Relaxed structures: GaAs0.875Sb0.125/Al0.25Ga0.75As on GaAs(001)

Each layer is strained to the substrate's lattice, and an alloy is one quasirandom cell.

A superlattice of the two layers (Al7As45Ga41Sb3), relaxed in r2SCAN:
96
Lattice="7.9917 0 0 0 7.9917 0 0 0 34.2533" pbc="T T T"
Ga 0.083 3.998 0.68
Ga 3.907 4 0.674
Ga 0 7.99 0.77
Ga 3.995 7.987 0.763
As 1.999 4.001 2.18
Sb 5.987 4.005 2.182
As 2.002 7.988 2.189
As 5.99 7.99 2.195
Ga 2.008 1.997 3.601
Ga 1.999 5.997 3.62
Ga 5.983 1.919 3.682
Ga 5.992 6.082 3.702
As 0.017 1.985 5.029
As 3.979 1.984 5.075
As 0.017 6.009 5.076
As 3.978 6.009 5.083
Ga 0.014 0.027 6.47
Ga 3.982 0.002 6.508
Ga 0.001 3.972 6.453
Ga 3.997 3.995 6.489
As 1.979 0.023 7.894
As 6.013 0.019 7.896
As 1.981 3.976 7.895
As 6.014 3.976 7.895
Ga 1.994 1.984 9.342
Ga 1.92 6.009 9.256
Ga 6.086 5.992 9.279
Ga 5.998 1.997 9.36
As 0.014 1.983 10.775
As 3.98 1.97 10.778
As 0.022 6.012 10.768
Sb 3.988 6.003 10.782
Ga 0.004 0.005 12.236
Ga 3.896 3.892 12.244
Ga 0.075 3.996 12.156
Ga 3.997 0.083 12.328
As 1.978 0.019 13.704
As 6.018 0.027 13.713
As 1.966 3.975 13.702
Sb 6.005 3.982 13.707
Ga 1.971 1.995 15.148
Ga 1.997 5.996 15.111
Ga 6.024 1.918 15.238
Ga 5.994 6.087 15.194
As 0.024 1.975 16.629
As 3.977 1.979 16.576
As 0.02 6.014 16.576
As 3.977 6.015 16.571
Ga 3.97 0 18.014
Ga 0.001 4.006 17.989
Ga 3.997 3.997 17.973
Al 0.026 7.977 18.032
As 2.003 4 19.407
As 5.99 3.999 19.402
As 5.99 7.987 19.408
As 2 7.987 19.458
Al 2.001 2.009 20.832
Ga 5.991 1.998 20.824
Al 2.004 5.982 20.84
Ga 5.988 5.992 20.831
As 3.997 2.002 22.245
As 7.991 2.001 22.24
As 7.99 5.99 22.241
As 3.998 5.988 22.252
Ga 3.999 0 23.66
Ga 4.002 3.995 23.665
Ga 7.986 3.997 23.661
Ga 7.988 7.99 23.656
As 1.997 0.003 25.074
As 5.995 0 25.076
As 1.998 3.993 25.073
As 5.994 3.994 25.075
Al 1.995 2 26.49
Ga 5.994 2.001 26.488
Ga 1.997 5.992 26.485
Ga 5.994 5.989 26.485
As 3.997 2.002 27.9
As 7.988 2 27.903
As 3.999 5.99 27.9
As 7.987 5.992 27.901
Ga 4.008 0.001 29.308
Al 7.978 0 29.307
Ga 3.999 3.996 29.325
Ga 7.989 3.997 29.322
As 1.994 0.001 30.692
As 1.997 3.995 30.743
As 5.994 3.997 30.749
As 5.994 7.99 30.742
Al 1.998 1.972 32.123
Al 1.999 6.021 32.119
Ga 5.992 1.997 32.167
Ga 5.992 5.995 32.169
As 0.021 1.975 33.561
As 3.973 1.976 33.559
As 0.022 6.018 33.558
As 3.973 6.016 33.554
